Relaxed surfaces of KB3SeO7 (P21/c)

Miller indices refer to the conventional cell with roughly a = 4.7 Å, b = 17.9 Å, c = 8.8 Å, beta = 96.0°. A slab's termination, or an adsorbate's site, needn't be the most stable one. Unless it was free, the lattice is the bulk crystal's, which may come from another functional.

A (010) slab (12 B, 4 K, 28 O and 4 Se atoms), relaxed in r2SCAN:
48
Lattice="4.5967 0 0 -0.9534 8.6105 0 0 0 35.3339" pbc="T T F"
Se 3.199 7.31 9.311
O 4.04 0.304 9.641
O 0.308 6.977 9.64
O 2.447 6.562 10.699
K 1.723 1.136 10.816
B 0.96 6.421 10.862
O 0.678 5.01 11.032
O 0.56 7.223 12.026
B 0.082 4.525 12.128
O 0.004 3.148 12.282
B -0.176 6.704 13.028
O -0.436 5.343 13.112
O 0.185 1.035 13.213
B 0.142 2.405 13.428
O -0.632 7.44 14.093
B 0.352 0.182 14.297
O 0.289 2.933 14.656
O 0.514 0.673 15.544
K 3.302 4.995 15.731
B 0.677 2.105 15.802
O 2.082 2.464 16.075
O 1.07 6.148 16.613
O -0.115 2.49 16.998
Se 2.979 1.656 17.367
Se 0.664 6.955 17.967
O 3.759 6.121 18.336
O 2.573 2.462 18.721
O 1.561 6.147 19.259
B 2.967 6.505 19.532
K 0.342 3.616 19.603
O 3.129 7.937 19.79
O 3.354 5.678 20.678
B 3.291 8.429 21.037
O 4.275 1.17 21.241
B 3.501 6.205 21.906
O 3.458 7.575 22.121
O 4.079 3.268 22.222
B 3.819 1.906 22.306
O 3.64 5.463 23.051
B 3.562 4.086 23.206
O 3.084 1.387 23.308
O 2.966 3.6 24.302
B 2.683 2.19 24.471
K 1.921 7.475 24.518
O 1.196 2.049 24.634
O 3.335 1.634 25.694
O -0.397 8.306 25.692
Se 0.444 1.301 26.023

A (120) slab (36 B, 12 K, 84 O and 12 Se atoms), relaxed in r2SCAN with the first 61 atoms held:
144
Lattice="8.6631 0 0 1.0117 20.0046 0 0 0 29.6707" pbc="T T F"
O 8.598 4.289 12.242
O 6.33 5.103 12.632
O 6.466 0.423 12.859
Se 3.53 11.145 12.88
O 2.663 9.607 12.992
O 3.692 19.541 13.126
Se 7.355 1.746 13.19
B 0.379 5.133 13.196
K 4.099 3.395 13.304
O 5.915 13.745 13.306
O 4.126 15.277 13.344
B 5.47 15.012 13.436
O 1.723 5.213 13.465
B 7.322 13.384 13.484
B 6.815 5.906 13.598
O 6.35 16.061 13.635
O 8.182 14.536 13.74
O 2.019 16.186 13.699
B 2.484 6.302 13.801
O 2.64 12.185 13.762
B 7.697 15.789 13.83
O 8.162 5.906 13.932
O 1.999 7.555 13.891
O 7.541 9.907 13.869
O 3.83 6.031 13.996
B 3.366 16.185 14.034
B 2.859 8.708 14.147
B 4.71 7.079 14.195
O 8.457 16.879 14.167
O 6.055 6.815 14.287
O 4.266 8.347 14.325
K 6.082 18.697 14.327
Se 1.813 0.341 14.441
B 1.139 16.959 14.435
O 6.489 2.551 14.505
O 7.517 12.485 14.639
O 2.703 1.664 14.772
Se 6.651 10.947 14.751
O 3.851 16.988 14.999
O 2.379 9.442 15.356
O 1.583 17.803 15.389
K 8.431 8.004 15.671
O 3.47 19.279 15.679
B 2.99 17.868 15.787
B 6.685 2.136 15.909
O 6.205 0.726 16.016
K 1.244 12 16.025
O 8.092 2.202 16.306
O 7.295 10.562 16.339
O 5.824 3.016 16.696
Se 3.024 9.058 16.945
O 6.972 18.341 16.923
O 2.157 7.52 17.057
O 3.186 17.454 17.19
B 8.536 3.046 17.26
K 3.593 1.308 17.368
O 5.409 11.658 17.37
O 3.62 13.19 17.408
O 1.218 3.126 17.529
B 6.816 11.297 17.548
B 4.965 12.925 17.5
O 7.164 4.747 7.845
B 7.719 5.952 8.12
O 0.426 6.073 8.225
O 6.921 7.05 8.369
O 6.486 2.452 8.842
K 4.421 4.404 8.804
B 0.947 7.152 8.876
O 2.299 7.292 8.868
O 3.139 2.013 9.018
Se 7.653 3.513 9.164
B 7.413 7.99 9.229
O 4.435 8.088 9.344
B 3.082 8.309 9.306
O 8.767 8.047 9.501
O 4.556 17.152 9.594
O 2.557 9.515 9.701
B 5.885 17 9.735
O 6.775 18.053 9.74
B 5.274 9.053 9.842
O 6.623 8.9 9.861
O 7.864 11.691 9.86
O 6.385 15.712 9.868
O 2.415 18.082 9.865
B 7.718 15.531 10.135
B 8.111 17.872 10.056
B 3.763 18.154 10.135
O 8.893 18.952 10.198
Se 2.246 2.472 10.346
O 8.239 14.282 10.317
O 8.576 16.586 10.263
K 5.322 0.738 10.414
O 7.031 4.6 10.385
O 4.741 10.211 10.359
B 3.371 10.395 10.375
B 1.592 18.992 10.5
Se 7.126 12.857 10.688
O 2.963 3.885 10.843
O 4.295 19.096 10.924
O 2.822 11.38 11.148
O 2.041 19.91 11.359
O 2.924 1.381 11.633
B 2.456 0.005 11.748
K 8.885 9.894 11.721
O 6.711 2.82 11.922
B 7.195 4.209 11.879
K 1.742 14.135 12.083
O 7.815 12.624 12.265
Se 7.795 19.71 17.387
O 1.496 14.109 17.649
B 6.31 3.81 17.684
O 6.918 7.886 17.727
O 7.671 12.514 17.682
O 5.805 13.999 17.697
O 2.127 10.132 17.786
B 7.152 13.735 17.824
B 1.981 4.214 17.891
O 1.506 5.464 17.901
O 7.659 3.816 17.993
O 3.32 3.914 18.098
B 2.821 14.052 18.057
O 7.925 14.841 18.144
B 4.202 4.966 18.276
O 3.784 6.236 18.328
B 2.365 6.609 18.252
B 9.256 14.925 18.302
O 5.548 4.684 18.394
Se 2.499 18.423 18.518
O 5.909 0.26 18.68
O 7.058 10.459 18.668
Se 6.131 8.832 18.84
O 3.627 19.502 18.894
O 3.249 14.864 19.079
O 1.097 15.904 19.13
K 5.815 17.744 19.135
B 2.453 15.944 19.346
O 1.934 7.314 19.414
O 3.021 17.137 19.714
K 7.924 5.98 19.797
K 0.567 9.462 20.16
O 6.771 8.415 20.295
O 1.59 5.044 20.861
Se 2.243 6.538 21.108
O 1.118 7.483 21.86

A (110) slab (36 B, 12 K, 84 O and 12 Se atoms), relaxed in r2SCAN:
144
Lattice="8.6631 0 0 0.5059 18.3729 0 0 0 29.6621" pbc="T T F"
O 7.527 1.64 8.422
B 8.005 2.908 8.549
O 0.712 3.123 8.546
O 7.168 4.003 8.612
O 2.546 4.535 8.742
O 8.013 9.836 8.675
B 1.198 4.372 8.838
K 3.336 1.624 8.942
B 3.337 5.617 8.999
O 7.022 12.288 8.977
B 7.655 5.181 9.094
O 4.685 5.38 9.055
Se 6.657 10.688 9.121
O 0.352 5.383 9.208
O 2.839 6.875 9.205
O 6.872 6.223 9.496
B 5.519 6.377 9.485
O 5.511 0.406 9.646
B 3.66 7.832 9.769
O 5.005 7.573 9.916
Se 7.056 0.771 9.959
O 2.757 17.726 10.03
O 3.125 9.035 10.15
K 0.798 11.925 10.058
K 8.635 8.195 10.648
O 7.065 2.269 10.859
O 6.941 10.421 10.953
Se 1.562 0.202 11.285
O 3.309 13.231 11.286
O 2.513 1.56 11.417
O 5.535 14.075 11.432
K 5.069 16.78 11.373
B 4.66 13.007 11.481
O 1.196 14.179 11.476
O 5.08 11.751 11.714
B 6.879 13.849 11.696
B 2.552 14.277 11.748
O 7.647 14.991 11.765
Se 3.026 9.298 11.948
B 6.503 11.415 11.903
O 7.354 12.614 11.944
O 1.636 10.129 11.984
B 8.995 15.127 12.001
O 2.551 7.615 12.146
B 7.03 2.137 12.366
O 3.056 15.309 12.446
O 6.458 0.786 12.578
O 0.798 16.18 12.704
O 2.702 17.689 12.747
O 8.376 2.233 12.9
O 6.146 3.186 12.864
O 7.507 8.237 13.08
B 2.218 16.345 13.064
O 6.692 10.803 13.279
O 1.795 5.84 13.517
B 2.659 7.011 13.523
Se 6.208 9.141 13.494
B 0.141 3.296 13.606
B 6.584 4.15 13.697
K 3.731 1.558 13.817
B 2.247 4.605 13.843
O 4.047 6.695 13.83
O 1.475 3.478 13.864
O 6.05 17.174 13.9
B 4.471 5.428 14.026
Se 7.305 18.204 14.04
O 7.908 4.228 14.095
O 3.588 4.375 14.107
O 5.815 5.189 14.159
O 2.162 8.09 14.417
K 0.477 10.563 14.459
O 2.421 16.144 14.536
O 6.242 1.093 15.126
K 8.186 6.674 15.203
O 6.501 9.147 15.245
O 2.848 12.048 15.503
B 4.192 11.809 15.637
O 5.075 12.862 15.555
O 0.755 13.009 15.567
Se 1.864 17.406 15.622
O 2.613 0.063 15.762
O 4.616 10.541 15.832
B 6.416 12.631 15.819
O 7.188 13.759 15.798
K 4.932 15.679 15.845
B 2.079 13.087 15.965
B 6.004 10.226 16.139
O 6.868 11.397 16.146
B 8.522 13.94 16.056
Se 2.456 8.096 16.169
O 1.971 6.434 16.384
B 6.445 0.892 16.598
O 1.156 9 16.582
O 2.517 14.05 16.799
O 8.951 15.003 16.762
O 6.467 17.921 16.915
O 7.866 1.057 16.958
O 2.205 16.451 17.085
O 5.607 1.928 17.216
B 1.633 15.1 17.296
O 6.112 9.621 17.516
B 8.331 2.11 17.661
O 1.309 4.623 17.718
O 7.028 7.108 17.678
Se 5.637 7.939 17.715
B 2.16 5.821 17.759
O 1.016 2.246 17.897
B 6.112 2.96 17.914
O 3.583 5.486 17.949
B 1.784 3.388 17.966
O 7.467 3.058 18.186
O 3.129 3.162 18.23
B 4.003 4.23 18.181
O 6.15 15.677 18.245
K 3.594 0.456 18.29
O 5.354 4.006 18.376
Se 7.101 17.035 18.377
O 1.723 6.816 18.709
O 1.598 14.968 18.803
K 8.691 9.042 19.014
O 5.538 8.202 19.512
K 7.865 5.312 19.604
O 6.412 17.884 19.632
O 3.658 9.664 19.747
Se 1.607 16.466 19.704
B 5.003 9.405 19.893
O 3.153 16.83 20.016
B 3.144 10.86 20.177
O 1.791 11.013 20.166
Se 2.006 6.549 20.541
O 5.824 10.362 20.457
O 8.312 11.854 20.454
O 3.978 11.857 20.607
B 1.008 12.055 20.569
O 1.641 4.949 20.686
B 5.326 11.62 20.663
K 5.327 15.613 20.72
B 7.465 12.865 20.825
O 6.117 12.702 20.92
O 0.65 7.401 20.987
O 1.495 13.233 21.05
O 7.951 14.113 21.116
B 0.658 14.329 21.113
O 1.137 15.597 21.24

A (100) slab (36 B, 12 K, 84 O and 12 Se atoms), relaxed in r2SCAN:
144
Lattice="8.6631 0 0 0 17.7958 0 0 0 29.1161" pbc="T T F"
O 6.358 11.018 8.084
O 2.026 15.675 8.084
O 3.063 0.314 8.359
O 7.395 8.584 8.359
Se 6.018 9.487 8.584
Se 1.686 17.207 8.584
K 0.207 10.91 9.038
K 4.539 15.784 9.038
O 6.425 3.015 9.501
O 2.094 5.883 9.501
B 7.245 1.927 9.732
B 2.914 6.97 9.732
O 6.709 0.668 9.817
B 6.909 4.26 9.794
B 2.578 4.638 9.794
O 2.378 8.23 9.817
O 8.6 2.119 9.88
B 0.442 3.388 9.925
O 1.793 3.536 9.933
O 6.124 5.362 9.933
B 4.773 5.51 9.925
O 4.268 6.779 9.88
O 4.89 13.284 9.935
O 0.559 13.41 9.935
O 3.925 4.432 9.984
O 8.257 4.466 9.984
O 2.667 12.442 10.015
O 6.998 14.251 10.015
B 6.233 13.132 10.245
B 1.902 13.561 10.245
B 4.011 12.277 10.276
B 8.342 14.417 10.276
O 6.271 9.646 10.439
O 1.939 17.048 10.439
K 3.686 1.421 10.66
K 8.018 7.477 10.66
O 6.714 12.018 10.826
O 2.382 14.676 10.826
O 4.434 11.14 10.859
O 0.103 15.553 10.859
B 5.864 10.857 11.104
B 1.532 15.836 11.104
Se 6.769 0.005 11.517
Se 2.437 8.893 11.517
O 1.03 9.693 11.482
O 5.361 17.001 11.482
O 6.378 1.625 12.113
O 2.047 7.273 12.113
O 6.08 10.629 12.59
O 1.749 16.064 12.59
O 2.57 0.8 13.033
O 6.901 8.098 13.033
Se 5.604 9.078 13.219
Se 1.272 17.616 13.219
B 6.522 1.894 13.585
B 2.19 7.004 13.585
K 8.572 10.769 13.74
K 4.24 15.925 13.74
O 7.914 2.169 13.928
O 5.644 3.031 13.863
O 1.312 5.867 13.863
O 3.582 6.729 13.928
O 6.062 0.631 14.207
O 1.731 8.267 14.207
B 8.33 3.361 14.403
B 6.101 4.187 14.393
B 1.769 4.711 14.393
B 3.999 5.537 14.403
O 4.545 13.264 14.41
O 0.214 13.43 14.41
O 2.312 12.485 14.526
O 6.644 14.209 14.526
O 1.008 3.587 14.59
O 5.339 5.311 14.59
O 7.438 4.366 14.706
O 3.106 4.532 14.706
B 3.653 12.258 14.713
B 5.882 13.085 14.723
B 1.551 13.609 14.723
B 7.984 14.435 14.713
O 5.921 9.529 14.909
O 1.589 17.165 14.909
O 4.069 11.067 15.188
O 8.401 15.627 15.188
O 6.339 11.929 15.253
O 2.008 14.765 15.253
K 3.411 1.871 15.376
K 7.743 7.027 15.376
B 5.461 10.792 15.531
B 1.129 15.902 15.531
Se 6.379 0.18 15.897
Se 2.048 8.718 15.897
O 0.75 9.698 16.083
O 5.082 16.996 16.083
O 5.903 1.731 16.526
O 1.571 7.166 16.526
O 5.605 10.523 17.004
O 1.273 16.171 17.004
O 2.29 0.795 17.634
O 6.622 8.103 17.634
Se 5.214 8.903 17.599
Se 0.883 17.791 17.599
B 6.119 1.96 18.012
B 1.787 6.938 18.012
O 7.549 2.243 18.257
O 5.269 3.12 18.291
O 0.938 5.778 18.291
O 3.217 6.655 18.257
K 8.297 10.319 18.456
K 3.965 16.375 18.456
O 5.712 0.748 18.677
O 1.38 8.15 18.677
B 7.972 3.379 18.84
B 3.641 5.519 18.84
B 5.75 4.234 18.872
B 1.418 4.664 18.872
O 0.653 3.544 19.101
O 4.985 5.353 19.101
O 8.058 13.33 19.132
O 3.726 13.364 19.132
O 7.093 4.386 19.181
O 2.761 4.512 19.181
O 3.383 11.017 19.236
B 2.878 12.286 19.191
O 1.527 12.433 19.183
O 5.859 14.26 19.183
B 7.21 14.408 19.191
O 7.715 15.677 19.236
O 5.274 9.566 19.299
B 5.074 13.158 19.322
B 0.742 13.536 19.322
O 0.942 17.128 19.299
B 4.738 10.825 19.384
B 0.406 15.868 19.384
O 5.558 11.913 19.615
O 1.226 14.781 19.615
K 3.113 2.012 20.078
K 7.444 6.886 20.078
Se 5.965 0.589 20.532
Se 1.634 8.309 20.532
O 0.257 9.212 20.757
O 4.588 17.482 20.757
O 5.625 2.121 21.032
O 1.293 6.777 21.032
